Relaxed structures from a DFT study of Cl on C's site in C (Fd-3m)

They can include metastable forms and reference structures, such as a clean host or a free molecule. Learned potentials proposed many of the starting structures, and made any amorphous part.

A periodic cell (C255Cl, net moment 1 μB), relaxed in r2SCAN:
256
Lattice="-7.1201 7.1201 7.1201 7.1201 -7.1201 7.1201 7.1201 7.1201 -7.1201" pbc="T T T"
C 6.234 6.233 -6.232
C 7.12 5.341 -5.341
C 5.349 7.127 -5.343
C 4.462 6.236 -4.452
C 8.008 6.231 -4.45
C 3.568 3.561 -3.561
C 5.345 5.339 -3.563
C 8.891 5.339 -3.558
C 3.577 7.132 -3.562
C 6.229 2.67 -2.671
C 4.454 4.448 -2.671
C 8.005 4.448 -2.669
C 2.686 6.237 -2.667
C 6.23 6.225 -2.675
C 4.456 8.01 -2.672
C 2.672 9.795 -2.67
C 7.119 1.784 -1.782
C 5.341 3.558 -1.78
C 8.891 3.56 -1.777
C 3.565 5.338 -1.782
C 7.117 5.337 -1.78
C 5.341 7.107 -1.789
C 3.556 8.894 -1.785
C 6.237 0.9 -0.893
C 9.797 0.896 -0.892
C 4.45 2.667 -0.889
C 8.01 2.675 -0.89
C 2.667 4.448 -0.897
C 6.229 4.447 -0.89
C 9.775 4.453 -0.879
C 4.448 6.219 -0.893
C 8.006 6.227 -0.888
C 2.663 8.002 -0.892
C 6.223 7.986 -0.904
C 4.439 9.773 -0.897
C 2.659 11.562 -0.893
C 3.567 -0.008 0.011
C 7.143 0.031 -0.014
C 10.701 0.013 -0.005
C 1.781 1.778 -0.004
C 5.343 1.78 0.003
C 8.912 1.796 -0.003
C 3.557 3.556 -0.004
C 7.119 3.561 0.001
C 1.772 5.332 -0.006
C 5.338 5.333 -0.001
C 8.893 5.339 0.007
C 3.546 7.098 -0.005
C 7.115 7.11 -0.003
C 5.322 8.847 -0.03
C 1.763 8.887 -0.003
C -0.002 10.68 0.001
C 3.528 10.656 -0.014
C 1.779 12.456 0.003
C 2.673 -0.899 0.898
C 9.828 -0.863 0.883
C 6.294 -0.844 0.893
C 0.891 0.89 0.887
C 4.457 0.886 0.898
C 8.038 0.921 0.888
C 11.586 0.903 0.886
C -0.886 2.674 0.885
C 2.669 2.668 0.887
C 6.232 2.673 0.891
C 9.802 2.683 0.889
C 0.885 4.445 0.885
C 4.446 4.445 0.888
C 8.008 4.451 0.894
C 2.656 6.213 0.886
C 6.226 6.221 0.889
C 0.876 7.997 0.889
C 4.422 7.971 0.883
C -0.892 9.791 0.894
C 2.638 9.762 0.888
C 0.886 11.568 0.891
C 7.401 -1.553 1.708
C 10.698 -1.769 1.776
C 1.779 0 1.781
C 5.361 0.004 1.795
C 8.976 0.074 1.784
C 0.002 1.783 1.778
C 3.559 1.78 1.781
C 7.13 1.793 1.78
C 10.708 1.807 1.78
C -1.774 3.567 1.78
C 1.776 3.557 1.778
C 5.338 3.559 1.779
C 8.905 3.566 1.781
C -0.008 5.333 1.78
C 3.552 5.33 1.777
C 7.119 5.336 1.781
C -1.782 7.117 1.782
C 1.752 7.091 1.78
C 5.328 7.101 1.776
C 3.484 8.823 1.783
C -0.007 8.894 1.781
C -1.777 10.681 1.781
C 1.766 10.669 1.78
C 9.81 -2.66 2.669
C 4.428 -0.869 2.691
C 8.121 -0.786 2.672
C -0.886 0.894 2.67
C 2.656 0.903 2.672
C 6.241 0.903 2.675
C 9.835 0.933 2.667
C -2.655 2.684 2.67
C 0.886 2.673 2.671
C 4.448 2.671 2.67
C 8.016 2.679 2.67
C -0.891 4.45 2.672
C 2.665 4.445 2.67
C 6.229 4.448 2.669
C -2.668 6.227 2.674
C 0.875 6.214 2.67
C 4.443 6.217 2.668
C 8.011 6.226 2.671
C -0.894 8.005 2.673
C 2.626 7.964 2.667
C 6.219 7.989 2.669
C 4.345 9.678 2.672
C -2.667 9.788 2.671
C 0.88 9.783 2.67
C -0.89 11.57 2.669
C 2.656 11.558 2.675
C 8.933 -1.754 3.554
C 0 0.001 3.56
C 3.533 0.026 3.559
C 7.138 0.028 3.561
C -1.774 1.785 3.561
C 1.771 1.788 3.561
C 5.341 1.788 3.562
C 8.912 1.795 3.56
C -3.554 3.565 3.564
C -0.002 3.561 3.564
C 3.558 3.559 3.56
C 7.121 3.563 3.559
C -1.779 5.338 3.566
C 1.774 5.333 3.562
C 5.34 5.334 3.557
C -3.555 7.114 3.564
C -0.006 7.113 3.564
C 3.547 7.102 3.558
C 7.118 7.111 3.559
C -1.78 8.896 3.563
C 1.764 8.887 3.56
C 5.313 8.866 3.554
C -0.004 10.678 3.559
C 3.531 10.661 3.56
C 5.176 -1.617 3.729
C 8.011 -2.651 4.427
C 4.454 4.449 4.445
C 8.009 4.45 4.449
C 2.669 6.223 4.448
C 6.231 6.225 4.449
C -4.446 9.787 4.444
C 4.42 -2.661 4.465
C 2.655 -0.885 4.454
C 6.22 -0.861 4.465
C 0.886 0.894 4.454
C 4.444 0.904 4.454
C 8.015 0.904 4.454
C -0.889 2.671 4.456
C 2.665 2.673 4.454
C 6.231 2.674 4.451
C -2.667 4.449 4.458
C 0.888 4.448 4.456
C -4.445 6.227 4.456
C -0.89 6.226 4.458
C -2.668 8.004 4.456
C 0.884 8.007 4.45
C 4.442 7.993 4.453
C 2.655 9.784 4.454
C 5.335 -3.551 5.329
C 8.901 -3.56 5.329
C 7.11 -1.776 5.329
C 1.772 0.003 5.344
C 8.901 0.001 5.338
C -0.005 1.78 5.346
C 3.556 1.787 5.344
C 7.119 1.788 5.343
C -1.781 3.555 5.349
C 1.779 3.563 5.346
C 5.342 3.562 5.34
C 8.895 3.56 5.338
C 0.004 5.34 5.349
C 3.572 5.338 5.331
C 7.121 5.338 5.34
C -5.337 7.117 5.342
C 1.785 7.123 5.335
C 5.341 7.114 5.338
C -3.558 8.896 5.342
C 3.558 8.899 5.337
C 3.53 -1.78 5.36
C 5.339 0.029 5.36
C -3.555 5.334 5.352
C -1.775 7.114 5.353
C 4.451 -4.446 6.223
C 8.008 -4.449 6.22
C 6.227 -2.668 6.221
C 4.443 -0.884 6.236
C 8.005 -0.892 6.223
C 2.666 0.893 6.233
C 6.226 0.904 6.241
C 0.885 2.674 6.246
C 4.452 2.674 6.232
C 8.004 2.67 6.23
C -0.886 4.445 6.248
C 2.693 4.456 6.216
C 6.232 4.45 6.23
C -6.229 6.229 6.231
C 0.906 6.24 6.223
C 4.46 6.231 6.227
C -4.446 8.005 6.233
C -2.659 6.218 6.256
C 5.347 -5.333 7.114
C 3.562 -3.553 7.118
C 7.119 -3.56 7.113
C 5.337 -1.778 7.118
C 3.556 0.003 7.125
C 7.112 -0.003 7.118
C 1.777 1.782 7.126
C 5.34 1.786 7.127
C -0.013 3.572 7.146
C 3.569 3.564 7.117
C 5.346 5.341 7.119
C 1.832 5.357 7.09
C -7.118 7.122 7.116
C -1.753 5.312 7.161
C 4.452 -2.667 8.009
C 2.668 -0.891 8.013
C 6.225 -0.894 8.009
C 0.886 0.88 8.009
C 4.45 0.891 8.013
C -0.949 2.585 7.986
C 2.679 2.673 8.009
C -2.717 4.385 8.013
C 0.974 4.508 7.986
C 4.458 4.453 8.009
C -2.008 3.278 8.828
C 3.562 -1.779 8.902
C 1.78 -0.005 8.901
C -0.016 1.754 8.894
C 3.564 1.779 8.901
C 1.805 3.575 8.894
C -3.565 5.318 8.915
Cl -0.85 4.408 9.463
C 2.674 -2.667 9.793
C 2.678 0.881 9.789
C 0.912 2.647 9.773
C 1.783 -1.781 10.683
C 1.795 1.764 10.673
C 0.061 3.498 10.685
C -0.91 2.668 11.547
C 0.892 0.885 11.564
C -0.001 1.778 12.449
C -0.889 0.892 13.343

A periodic cell (C255Cl, net moment 1 μB), relaxed in HSE06:
256
Lattice="-7.0907 7.0907 7.0907 7.0907 -7.0907 7.0907 7.0907 7.0907 -7.0907" pbc="T T T"
C 6.208 6.208 -6.206
C 7.09 5.32 -5.318
C 5.326 7.098 -5.32
C 6.205 4.432 -4.433
C 4.443 6.211 -4.433
C 3.553 3.547 -3.546
C 5.322 5.318 -3.548
C 8.855 5.317 -3.543
C 3.562 7.103 -3.547
C 6.203 2.659 -2.659
C 9.733 2.653 -2.654
C 4.435 4.431 -2.66
C 7.971 4.431 -2.658
C 2.676 6.213 -2.655
C 6.204 6.2 -2.663
C 4.438 7.978 -2.66
C 2.661 9.756 -2.658
C 3.547 1.77 -1.771
C 7.089 1.777 -1.774
C 5.318 3.544 -1.772
C 8.854 3.546 -1.769
C 3.55 5.317 -1.774
C 7.088 5.316 -1.773
C 5.318 7.079 -1.781
C 3.541 8.858 -1.777
C 2.662 0.883 -0.883
C 6.211 0.897 -0.889
C 9.755 0.892 -0.887
C 4.431 2.657 -0.886
C 7.976 2.664 -0.886
C 2.656 4.431 -0.894
C 6.203 4.43 -0.886
C 9.735 4.435 -0.875
C 4.43 6.195 -0.889
C 7.972 6.202 -0.884
C 2.653 7.971 -0.887
C 6.197 7.954 -0.9
C 4.421 9.734 -0.892
C 2.648 11.515 -0.889
C 3.552 -0.007 0.012
C 7.113 0.031 -0.012
C 10.656 0.013 -0.005
C 1.772 1.772 -0.004
C 5.32 1.773 0.003
C 8.874 1.789 -0.003
C 3.542 3.543 -0.004
C 7.089 3.547 0.002
C 1.764 5.311 -0.006
C 5.315 5.312 -0.001
C 8.856 5.318 0.007
C 3.531 7.07 -0.005
C 7.086 7.082 -0.002
C 5.299 8.812 -0.029
C 1.755 8.852 -0.003
C -0.002 10.637 0.002
C 3.513 10.613 -0.012
C 1.771 12.406 0.003
C 2.661 -0.894 0.894
C 9.786 -0.859 0.88
C 6.267 -0.842 0.891
C 0.886 0.888 0.883
C 4.439 0.883 0.894
C 8.003 0.917 0.885
C 11.537 0.9 0.883
C 2.657 2.658 0.883
C 6.205 2.663 0.888
C 9.761 2.672 0.886
C 0.881 4.428 0.882
C 4.427 4.428 0.884
C 7.975 4.433 0.89
C 2.644 6.189 0.883
C 6.2 6.196 0.886
C 4.404 7.94 0.88
C 0.872 7.965 0.886
C 2.628 9.723 0.885
C -0.889 9.751 0.89
C 0.882 11.521 0.888
C 7.369 -1.548 1.707
C 10.653 -1.761 1.769
C 1.771 0.001 1.774
C 5.338 0.004 1.788
C 8.939 0.075 1.776
C 0.001 1.776 1.771
C 3.544 1.774 1.774
C 7.1 1.786 1.773
C 10.663 1.8 1.773
C 1.769 3.543 1.771
C 5.316 3.545 1.772
C -1.767 3.553 1.773
C 8.868 3.552 1.774
C -0.008 5.311 1.773
C 3.537 5.309 1.771
C 7.089 5.315 1.774
C -1.775 7.088 1.775
C 1.745 7.063 1.773
C 5.306 7.073 1.769
C 3.47 8.787 1.776
C -0.008 8.858 1.774
C -1.77 10.637 1.774
C 1.759 10.626 1.773
C 9.769 -2.649 2.658
C 0.884 -0.885 2.66
C 4.409 -0.864 2.678
C 8.089 -0.779 2.666
C -0.882 0.891 2.659
C 2.644 0.9 2.661
C 6.214 0.9 2.665
C 9.794 0.931 2.658
C -2.644 2.674 2.66
C 0.881 2.663 2.66
C 4.43 2.661 2.66
C 7.983 2.668 2.66
C -0.887 4.432 2.661
C 2.654 4.427 2.659
C 6.203 4.431 2.658
C -2.657 6.202 2.663
C 0.871 6.189 2.66
C 4.424 6.193 2.657
C 7.978 6.201 2.661
C 2.614 7.932 2.658
C -0.89 7.972 2.662
C 6.193 7.958 2.658
C 4.323 9.637 2.666
C -2.656 9.749 2.661
C 0.876 9.743 2.66
C 2.645 11.512 2.665
C 8.896 -1.745 3.54
C -0.001 0.002 3.546
C 3.518 0.026 3.545
C 7.109 0.028 3.547
C -1.767 1.778 3.547
C 1.764 1.781 3.547
C 5.318 1.781 3.548
C 8.875 1.789 3.546
C -0.003 3.547 3.55
C 3.542 3.545 3.546
C 7.091 3.549 3.545
C -3.54 3.551 3.549
C 1.766 5.311 3.547
C 5.318 5.313 3.543
C -3.541 7.085 3.549
C -0.006 7.084 3.549
C 3.532 7.074 3.544
C 7.089 7.083 3.545
C 5.29 8.831 3.54
C -1.773 8.86 3.549
C 1.756 8.851 3.546
C -0.004 10.635 3.545
C 3.516 10.617 3.547
C -1.772 5.317 3.552
C 5.158 -1.613 3.711
C 4.401 -2.651 4.447
C 7.977 -2.638 4.408
C 2.645 -0.881 4.435
C 6.196 -0.856 4.447
C 0.882 0.891 4.436
C 4.425 0.9 4.435
C 7.983 0.902 4.437
C -0.886 2.661 4.438
C 2.654 2.663 4.436
C 6.205 2.664 4.433
C -2.656 4.432 4.441
C 0.884 4.431 4.438
C 4.436 4.431 4.428
C 7.976 4.432 4.431
C -4.427 6.202 4.438
C -0.887 6.201 4.441
C 2.658 6.197 4.431
C 6.205 6.2 4.431
C -2.657 7.972 4.438
C 0.88 7.975 4.433
C 4.423 7.96 4.435
C 5.312 -3.536 5.307
C 8.862 -3.544 5.305
C 3.515 -1.773 5.338
C 7.081 -1.767 5.307
C 1.765 0.003 5.322
C 5.317 0.029 5.338
C 8.864 0.002 5.316
C -0.005 1.773 5.325
C 3.541 1.78 5.322
C 7.09 1.781 5.322
C -1.774 3.542 5.328
C 1.772 3.549 5.325
C 5.32 3.548 5.318
C 8.858 3.546 5.316
C -3.54 5.313 5.331
C 0.003 5.318 5.328
C 3.557 5.317 5.31
C 7.092 5.317 5.319
C -5.316 7.089 5.32
C -1.768 7.085 5.331
C 1.777 7.094 5.314
C 5.319 7.085 5.317
C 3.543 8.862 5.316
C 4.432 -4.427 6.198
C 7.974 -4.429 6.193
C 6.201 -2.656 6.195
C 4.425 -0.88 6.21
C 7.972 -0.887 6.198
C 2.655 0.89 6.208
C 6.201 0.901 6.215
C 0.881 2.664 6.221
C 4.433 2.663 6.206
C 7.971 2.66 6.205
C -0.883 4.427 6.222
C 2.681 4.438 6.191
C 6.206 4.433 6.205
C -6.203 6.204 6.205
C -2.648 6.193 6.231
C 0.902 6.214 6.199
C 4.441 6.206 6.202
C 7.093 -7.088 7.087
C 5.324 -5.31 7.084
C 3.547 -3.537 7.089
C 7.089 -3.544 7.083
C 5.315 -1.77 7.088
C 3.542 0.003 7.095
C 7.082 -0.002 7.089
C 1.77 1.775 7.097
C 5.317 1.78 7.098
C 3.554 3.549 7.088
C -0.013 3.557 7.118
C -1.747 5.291 7.133
C 1.824 5.336 7.061
C 5.323 5.32 7.09
C 6.207 -4.427 7.973
C 4.434 -2.655 7.976
C 2.657 -0.887 7.98
C 6.2 -0.889 7.976
C 0.883 0.877 7.976
C 4.431 0.888 7.98
C -0.943 2.576 7.954
C 2.667 2.662 7.976
C -2.704 4.368 7.982
C 4.439 4.435 7.977
C 0.968 4.488 7.954
C -1.998 3.267 8.797
C 3.547 -1.771 8.865
C 1.773 -0.005 8.865
C -0.016 1.748 8.858
C 3.549 1.772 8.865
C 1.797 3.56 8.858
C -3.55 5.298 8.879
Cl -0.846 4.391 9.415
C 2.667 0.878 9.749
C 0.908 2.637 9.732
C 2.663 -2.656 9.753
C 1.776 -1.773 10.64
C 1.786 1.758 10.629
C 0.055 3.489 10.634
C 0.888 0.882 11.517
C -0.908 2.659 11.498
C 2.662 2.657 11.517
C -0.002 1.773 12.396
C -0.886 0.889 13.288

A periodic cell (C255Cl, net moment 3 μB), relaxed in HSE06:
256
Lattice="-7.0907 7.0907 7.0907 7.0907 -7.0907 7.0907 7.0907 7.0907 -7.0907" pbc="T T T"
C 6.201 6.204 -6.201
C 7.087 5.321 -5.318
C 5.316 7.091 -5.315
C 6.202 4.431 -4.432
C 4.431 6.204 -4.43
C 3.545 3.545 -3.544
C 5.317 5.317 -3.546
C 3.549 7.095 -3.544
C 2.661 2.662 -2.656
C 4.432 4.431 -2.66
C 7.975 4.431 -2.663
C 2.668 6.215 -2.659
C 6.204 6.203 -2.663
C 4.433 7.979 -2.661
C 3.545 1.774 -1.773
C 5.318 3.538 -1.78
C 8.863 3.543 -1.775
C 1.789 3.557 -1.76
C 3.549 5.321 -1.774
C 7.091 5.311 -1.781
C 1.775 7.097 -1.772
C 5.318 7.089 -1.777
C 3.544 8.864 -1.775
C 10.608 1.762 -1.745
C 2.659 0.89 -0.886
C 6.202 0.886 -0.887
C 9.722 0.887 -0.856
C 4.432 2.657 -0.887
C 7.975 2.654 -0.887
C 2.668 4.438 -0.88
C 6.204 4.417 -0.901
C 0.891 6.218 -0.878
C 4.434 6.201 -0.893
C 7.982 6.196 -0.899
C 2.657 7.98 -0.89
C 6.206 7.972 -0.895
C 4.429 9.751 -0.893
C 0.922 2.671 -0.844
C 3.543 0.004 -0.004
C 7.087 0 0.003
C 10.63 -0.006 0.014
C 1.789 1.778 0.02
C 5.317 1.771 -0.001
C 8.848 1.77 0.016
C 3.549 3.544 0.003
C 7.091 3.537 -0.006
C 0.008 3.56 0.024
C 1.776 5.324 0.006
C 5.32 5.293 -0.024
C 8.867 5.312 -0.005
C 0 7.099 0.007
C 3.544 7.091 -0.005
C 7.099 7.076 -0.023
C 1.757 8.867 -0.015
C 5.316 8.859 -0.009
C 6.207 6.158 0.841
C 2.654 -0.879 0.882
C 6.201 -0.883 0.886
C 9.745 -0.89 0.894
C 0.887 0.89 0.891
C 4.431 0.888 0.886
C 7.968 0.886 0.895
C 11.52 0.885 0.893
C -0.885 2.664 0.896
C 2.668 2.659 0.897
C 6.204 2.655 0.885
C 9.747 2.656 0.891
C 0.891 4.44 0.9
C 4.434 4.425 0.883
C 7.982 4.418 0.878
C -0.887 6.219 0.901
C 2.661 6.207 0.889
C 0.884 7.982 0.887
C 4.433 7.974 0.874
C 2.631 9.749 0.857
C -0.888 9.75 0.887
C 0.879 11.526 0.883
C 5.322 7.029 1.711
C 3.518 8.875 1.745
C 3.539 -1.759 1.767
C 7.087 -1.772 1.776
C 10.634 -1.777 1.777
C 1.769 0.004 1.773
C 5.316 0.002 1.773
C 8.86 0 1.777
C -0.001 1.774 1.777
C 3.549 1.773 1.777
C 7.086 1.771 1.776
C 10.635 1.772 1.776
C -1.772 3.547 1.778
C 1.775 3.546 1.779
C 5.318 3.54 1.771
C 8.866 3.539 1.773
C 0 5.325 1.781
C 3.544 5.313 1.773
C 7.099 5.294 1.758
C -1.773 7.098 1.78
C 1.773 7.093 1.776
C -0.002 8.866 1.774
C -1.775 10.632 1.777
C 1.761 10.642 1.767
C 6.349 7.77 2.452
C 4.238 9.937 2.472
C 8.013 6.163 2.647
C 6.199 -2.651 2.67
C 9.749 -2.659 2.663
C 2.631 -2.629 2.66
C 0.877 -0.878 2.659
C 4.429 -0.88 2.658
C 7.977 -0.882 2.663
C -0.889 0.888 2.661
C 2.658 0.888 2.66
C 6.202 0.888 2.661
C 9.749 0.887 2.661
C -2.658 2.658 2.661
C 0.886 2.659 2.662
C 4.433 2.657 2.661
C 7.976 2.656 2.659
C -0.887 4.434 2.663
C 2.657 4.427 2.662
C 6.206 4.423 2.654
C 9.759 4.421 2.659
C -2.659 6.206 2.661
C 0.884 6.205 2.664
C 4.433 6.191 2.656
C -0.888 7.98 2.663
C 2.657 7.98 2.663
C -2.66 9.748 2.661
C 0.883 9.752 2.657
C 3.518 -3.518 3.535
C 1.757 -1.757 3.542
C 5.316 -1.763 3.55
C -0.005 0.003 3.544
C 3.545 0.003 3.545
C 7.09 0.004 3.547
C -1.773 1.773 3.546
C 1.772 1.773 3.546
C 5.318 1.773 3.546
C 8.863 1.773 3.546
C -3.542 3.541 3.545
C -0.005 3.542 3.548
C 3.545 3.542 3.547
C 7.09 3.542 3.544
C -1.774 5.319 3.547
C 1.757 5.303 3.549
C 5.316 5.308 3.542
C 8.88 5.299 3.541
C 7.13 7.031 3.508
C -3.546 7.091 3.545
C -0.002 7.092 3.548
C -1.774 8.863 3.546
C 1.77 8.863 3.546
C -0.002 10.635 3.544
C 7.13 -3.486 3.583
C 8.88 -1.753 3.55
C 3.518 7.063 3.557
C 4.433 -2.646 4.435
C 8.012 -2.617 4.444
C 2.657 -0.882 4.429
C 6.206 -0.877 4.437
C 0.886 0.886 4.429
C 4.433 0.888 4.43
C 7.976 0.889 4.432
C -0.889 2.658 4.431
C 2.658 2.657 4.432
C 6.202 2.658 4.431
C 9.749 2.659 4.43
C -2.66 4.432 4.431
C 0.877 4.423 4.433
C 4.429 4.425 4.433
C 7.977 4.428 4.429
C -0.888 6.205 4.432
C 2.631 6.175 4.432
C 6.199 6.196 4.421
C -2.66 7.979 4.43
C 0.883 7.975 4.434
C -0.888 9.747 4.429
C 2.657 9.746 4.429
C 6.349 -4.224 4.64
C 4.238 7.789 4.62
C 3.544 -1.767 5.319
C 7.098 -1.749 5.333
C 1.775 0 5.312
C 5.318 0.005 5.32
C -0.001 1.771 5.315
C 3.549 1.772 5.314
C 7.086 1.775 5.315
C -1.774 3.546 5.316
C 1.769 3.541 5.318
C 5.316 3.543 5.319
C 8.86 3.545 5.314
C -3.547 5.322 5.314
C -0.004 5.315 5.319
C 3.539 5.304 5.325
C 7.087 5.317 5.315
C -1.775 7.095 5.314
C 1.761 7.085 5.324
C 5.298 7.059 5.35
C -0.002 8.861 5.317
C 7.13 -5.281 5.378
C 5.322 -3.484 5.38
C 6.199 -6.193 6.213
C 4.433 -4.429 6.218
C 2.661 -2.661 6.202
C 4.434 -0.88 6.208
C 2.668 0.886 6.194
C 6.204 0.89 6.206
C 0.887 2.656 6.201
C 4.431 2.658 6.205
C 7.968 2.66 6.196
C -4.437 4.436 6.197
C -0.89 4.433 6.202
C 2.654 4.424 6.209
C 6.201 4.429 6.206
C -2.66 6.214 6.195
C 0.879 6.2 6.209
C 4.432 6.173 6.236
C 7.971 6.208 6.201
C 6.207 -2.613 6.251
C 7.087 -7.087 7.092
C 5.316 -5.314 7.101
C 3.544 -3.545 7.096
C 5.32 -1.748 7.116
C 3.549 0.001 7.088
C 1.789 1.768 7.072
C 5.317 1.774 7.092
C -0.003 3.542 7.09
C 3.543 3.541 7.095
C 7.087 3.546 7.088
C -3.552 3.552 7.077
C -5.323 5.322 7.087
C -1.776 5.335 7.074
C 1.768 5.314 7.095
C 5.315 5.301 7.108
C 0.922 0.874 7.935
C -2.659 4.463 7.946
C 4.434 -2.656 7.984
C 2.668 -0.893 7.971
C 4.432 0.888 7.979
C -0.892 2.648 7.969
C 2.659 2.655 7.977
C 0.881 4.428 7.981
C 4.43 4.422 7.987
C 0.039 1.735 8.804
C -1.792 3.577 8.832
C 3.549 -1.776 8.865
C 1.789 -0.012 8.852
C 3.545 1.772 8.864
C 1.767 3.542 8.867
C 2.661 0.883 9.747
C 0.883 2.65 9.759
Cl -1.493 1.772 10.636
C 1.774 1.773 10.636
C 2.659 -0.887 11.519
C 0.883 0.896 11.513
C 1.767 0.004 12.405
